Relaxed structures from a DFT study of these cases:
- the Ti-O pair (Ti on Cu's site and interstitial O) in Cu (Fm-3m); 108-site supercell
- Ti on Cu's site in Cu (Fm-3m); 108-site supercell
- interstitial O in Cu (Fm-3m); 108-site supercell

They can include metastable forms, forms that only their symmetry keeps from distorting, and reference structures, such as a clean host or a free molecule. Many lattices were held, and may come from another functional. Learned potentials proposed many of the starting structures, and made any amorphous part.

A supercell with Ti in place of Cu and interstitial O (107 Cu, 1 O and 1 Ti atoms), relaxed in r2SCAN:
109
Lattice="0 0 10.7158 10.7158 0 0 0 10.7158 0" pbc="T T T"
O 7.144 0 1.724
Cu 1.786 0 1.78
Cu 5.137 0 1.81
Cu 9.151 0 1.81
Cu 0.04 1.827 1.792
Cu 3.532 1.827 1.792
Cu 7.144 2.007 1.81
Cu 1.786 3.591 1.794
Cu 5.317 3.612 1.792
Cu 8.971 3.612 1.792
Cu 0.02 5.358 1.794
Cu 3.552 5.358 1.794
Cu 7.144 5.358 1.78
Cu 1.786 7.124 1.794
Cu 5.317 7.104 1.792
Cu 8.971 7.104 1.792
Cu 7.144 8.709 1.81
Cu 0.04 8.889 1.792
Cu 3.532 8.889 1.792
Cu 0.038 0 3.608
Cu 3.534 0 3.608
Cu 1.786 1.8 3.591
Cu 5.331 1.813 3.598
Cu 8.957 1.813 3.598
Cu 0.013 3.585 3.589
Cu 3.559 3.585 3.589
Cu 7.144 3.61 3.608
Cu 1.786 5.358 3.585
Cu 5.344 5.358 3.591
Cu 8.944 5.358 3.591
Cu 0.013 7.131 3.589
Cu 3.559 7.131 3.589
Cu 7.144 7.106 3.608
Cu 1.786 8.916 3.591
Cu 5.331 8.903 3.598
Cu 8.957 8.903 3.598
Cu 7.144 0 3.743
Cu 1.786 0 5.362
Cu 5.331 0 5.38
Cu 8.957 0 5.38
Cu 0.011 1.799 5.372
Cu 3.561 1.799 5.372
Cu 7.144 1.813 5.38
Cu 1.786 3.581 5.364
Cu 5.345 3.583 5.372
Cu 8.943 3.583 5.372
Cu 0.009 5.358 5.364
Cu 3.563 5.358 5.364
Cu 7.144 5.358 5.362
Cu 1.786 7.135 5.364
Cu 5.345 7.133 5.372
Cu 8.943 7.133 5.372
Cu 0.011 8.917 5.372
Cu 3.561 8.917 5.372
Cu 7.144 8.903 5.38
Cu 0.03 0 7.123
Cu 3.542 0 7.123
Cu 1.786 1.798 7.135
Cu 5.347 1.797 7.142
Cu 8.941 1.797 7.142
Cu 0.01 3.582 7.137
Cu 3.562 3.582 7.137
Cu 7.144 3.602 7.123
Cu 1.786 5.358 7.136
Cu 5.346 5.358 7.135
Cu 8.941 5.358 7.135
Cu 0.01 7.134 7.137
Cu 3.562 7.134 7.137
Cu 7.144 7.114 7.123
Cu 1.786 8.918 7.135
Cu 5.347 8.919 7.142
Cu 8.941 8.919 7.142
Cu 7.144 0 7.165
Cu 1.786 0 8.911
Cu 5.296 0 8.887
Cu 8.992 0 8.887
Cu 0.025 1.805 8.905
Cu 3.547 1.805 8.905
Cu 7.144 1.848 8.887
Cu 1.786 3.585 8.916
Cu 5.339 3.597 8.905
Cu 8.949 3.597 8.905
Cu 0.013 5.358 8.916
Cu 3.559 5.358 8.916
Cu 7.144 5.358 8.911
Cu 1.786 7.131 8.916
Cu 5.339 7.119 8.905
Cu 8.949 7.119 8.905
Cu 0.025 8.911 8.905
Cu 3.547 8.911 8.905
Cu 7.144 8.868 8.887
Ti 7.144 0 10.621
Cu 0.024 0 10.684
Cu 3.548 0 10.684
Cu 1.786 1.796 10.702
Cu 5.299 1.845 10.682
Cu 8.988 1.845 10.682
Cu 0.027 3.599 10.705
Cu 3.545 3.599 10.705
Cu 7.144 3.596 10.684
Cu 1.786 5.358 10.708
Cu 5.348 5.358 10.702
Cu 8.94 5.358 10.702
Cu 0.027 7.117 10.705
Cu 3.545 7.117 10.705
Cu 7.144 7.12 10.684
Cu 1.786 8.92 10.702
Cu 5.299 8.871 10.682
Cu 8.988 8.871 10.682

A supercell with Ti in place of Cu and interstitial O (107 Cu, 1 O and 1 Ti atoms), relaxed in r2SCAN:
109
Lattice="0 0 10.7158 10.7158 0 0 0 10.7158 0" pbc="T T T"
Ti 7.185 0 0.023
Cu 10.676 0 0.041
Cu 1.761 1.807 0.029
Cu 5.354 1.839 0.024
Cu 8.959 1.833 0.013
Cu 0.005 3.602 0.012
Cu 3.557 3.613 0.029
Cu 7.153 3.584 0.008
Cu 1.776 5.358 0.015
Cu 5.368 5.358 0.011
Cu 8.929 5.358 0.008
Cu 0.005 7.114 0.012
Cu 3.557 7.103 0.029
Cu 7.153 7.132 0.008
Cu 1.761 8.909 0.029
Cu 5.354 8.877 0.024
Cu 8.959 8.883 0.013
Cu 3.59 0 0.161
Cu 1.764 0 1.813
Cu 5.361 0 1.837
Cu 8.961 0 1.837
Cu 3.563 1.816 1.819
Cu 7.156 1.828 1.824
Cu 10.713 1.805 1.808
Cu 1.777 3.589 1.804
Cu 5.36 3.594 1.805
Cu 8.936 3.591 1.802
Cu 3.567 5.358 1.803
Cu 7.15 5.358 1.793
Cu 10.712 5.358 1.802
Cu 1.777 7.127 1.804
Cu 5.36 7.122 1.805
Cu 8.936 7.125 1.802
Cu 3.563 8.9 1.819
Cu 7.156 8.888 1.824
Cu 10.713 8.911 1.808
Cu 0.009 0 3.591
Cu 3.562 0 3.594
Cu 7.156 0 3.565
Cu 1.776 1.801 3.576
Cu 5.363 1.807 3.577
Cu 8.938 1.803 3.581
Cu 3.568 3.587 3.576
Cu 7.151 3.597 3.587
Cu 10.714 3.584 3.577
Cu 1.779 5.358 3.577
Cu 5.36 5.358 3.579
Cu 8.934 5.358 3.578
Cu 3.568 7.128 3.576
Cu 7.151 7.119 3.587
Cu 10.714 7.132 3.577
Cu 1.776 8.915 3.576
Cu 5.363 8.909 3.577
Cu 8.938 8.913 3.581
Cu 1.766 0 5.334
Cu 5.393 0 5.323
Cu 8.928 0 5.339
Cu 3.569 1.82 5.328
Cu 7.156 1.797 5.344
Cu 10.71 1.802 5.346
Cu 1.778 3.587 5.348
Cu 5.364 3.587 5.347
Cu 3.569 5.358 5.346
Cu 1.778 7.129 5.348
Cu 5.364 7.129 5.347
Cu 3.569 8.896 5.328
Cu 7.156 8.919 5.344
Cu 10.71 8.914 5.346
Cu 8.935 3.585 5.351
Cu 7.152 5.358 5.352
Cu 10.714 5.358 5.351
Cu 8.935 7.131 5.351
Cu 3.586 0 6.946
Cu 7.175 0 7.118
Cu 10.7 0 7.089
Cu 1.762 1.814 7.116
Cu 5.377 1.815 7.111
Cu 8.936 1.804 7.121
Cu 3.569 3.602 7.113
Cu 7.155 3.596 7.119
Cu 10.708 3.588 7.13
Cu 1.776 5.358 7.13
Cu 5.365 5.358 7.126
Cu 8.934 5.358 7.132
Cu 3.569 7.114 7.113
Cu 7.155 7.12 7.119
Cu 10.708 7.127 7.13
Cu 1.762 8.902 7.116
Cu 5.377 8.9 7.111
Cu 8.936 8.911 7.121
Cu 1.564 0 8.936
O 3.503 0 8.893
Cu 5.486 0 8.905
Cu 8.983 0 8.901
Cu 7.168 1.832 8.901
Cu 10.691 1.833 8.924
Cu 3.567 1.969 8.932
Cu 1.756 3.606 8.928
Cu 5.378 3.608 8.92
Cu 8.931 3.594 8.922
Cu 3.567 5.358 8.926
Cu 7.154 5.358 8.927
Cu 10.704 5.358 8.926
Cu 1.756 7.11 8.928
Cu 5.378 7.107 8.92
Cu 8.931 7.122 8.922
Cu 3.567 8.747 8.932
Cu 7.168 8.884 8.901
Cu 10.691 8.882 8.924

A supercell with Ti in place of Cu and interstitial O (107 Cu, 1 O and 1 Ti atoms), relaxed in r2SCAN:
109
Lattice="0 0 10.7158 10.7158 0 0 0 10.7158 0" pbc="T T T"
Ti 7.18 0.036 0.036
Cu 5.328 8.9 0.002
O 8.225 1.081 1.081
Cu 0.054 1.798 1.798
Cu 3.566 1.799 1.799
Cu 1.799 3.59 1.795
Cu 8.942 3.626 1.798
Cu 5.268 3.666 1.795
Cu 0.018 5.371 1.795
Cu 3.546 5.379 1.791
Cu 7.135 5.358 1.786
Cu 1.807 7.118 1.791
Cu 5.335 7.12 1.792
Cu 8.943 7.138 1.799
Cu 0.094 8.84 1.795
Cu 3.548 8.907 1.792
Cu 7.117 8.856 1.822
Cu 1.786 10.706 1.786
Cu 5.284 10.689 1.822
Cu 6.851 1.969 1.969
Cu 9.113 10.423 1.969
Cu 1.799 1.795 3.59
Cu 8.942 1.798 3.626
Cu 0.001 3.573 3.573
Cu 3.55 3.595 3.595
Cu 7.14 3.632 3.632
Cu 1.787 5.359 3.586
Cu 5.337 5.375 3.595
Cu 8.939 5.371 3.59
Cu 0.023 7.122 3.595
Cu 3.567 7.139 3.586
Cu 7.13 7.111 3.594
Cu 1.803 8.909 3.595
Cu 5.339 8.911 3.583
Cu 0.06 10.712 3.632
Cu 3.539 10.702 3.594
Cu 7.117 10.689 3.607
Cu 5.268 1.795 3.666
Cu 8.939 8.84 3.666
Cu 0.018 1.795 5.371
Cu 3.546 1.791 5.379
Cu 7.135 1.786 5.358
Cu 1.787 3.586 5.359
Cu 5.337 3.595 5.375
Cu 8.939 3.59 5.371
Cu 0.014 5.359 5.359
Cu 3.565 5.368 5.368
Cu 7.133 5.373 5.373
Cu 1.796 7.137 5.368
Cu 5.344 7.143 5.368
Cu 8.935 7.118 5.379
Cu 0.023 8.909 5.375
Cu 3.571 8.916 5.368
Cu 7.128 8.91 5.371
Cu 1.801 10.705 5.373
Cu 5.339 10.7 5.371
Cu 8.929 10.706 5.358
Cu 1.807 1.791 7.118
Cu 5.335 1.792 7.12
Cu 8.943 1.799 7.138
Cu 0.023 3.595 7.122
Cu 3.567 3.586 7.139
Cu 7.13 3.594 7.111
Cu 1.796 5.368 7.137
Cu 5.344 5.368 7.143
Cu 8.935 5.379 7.118
Cu 0.014 7.139 7.139
Cu 3.571 7.143 7.143
Cu 7.133 7.133 7.133
Cu 1.796 8.916 7.143
Cu 5.349 8.921 7.144
Cu 8.935 8.907 7.12
Cu 0.022 10.702 7.111
Cu 3.561 10.705 7.133
Cu 7.137 10.709 7.137
Cu 0.094 1.795 8.84
Cu 8.939 3.666 8.84
Cu 5.328 0.002 8.9
Cu 3.548 1.792 8.907
Cu 7.117 1.822 8.856
Cu 1.803 3.595 8.909
Cu 5.339 3.583 8.911
Cu 0.023 5.375 8.909
Cu 3.571 5.368 8.916
Cu 7.128 5.371 8.91
Cu 1.796 7.143 8.916
Cu 5.349 7.144 8.921
Cu 8.935 7.12 8.907
Cu 0.011 8.911 8.911
Cu 3.572 8.921 8.921
Cu 7.146 8.9 8.9
Cu 1.799 10.7 8.91
Cu 8.966 10.689 8.856
Cu 9.113 1.969 10.423
Cu 1.786 1.786 10.706
Cu 5.284 1.822 10.689
Cu 0.06 3.632 10.712
Cu 3.539 3.594 10.702
Cu 7.117 3.607 10.689
Cu 1.801 5.373 10.705
Cu 5.339 5.371 10.7
Cu 8.929 5.358 10.706
Cu 0.022 7.111 10.702
Cu 3.561 7.133 10.705
Cu 7.137 7.137 10.709
Cu 1.799 8.91 10.7
Cu 8.966 8.856 10.689
Cu 0.035 10.689 10.689
Cu 3.566 10.709 10.709
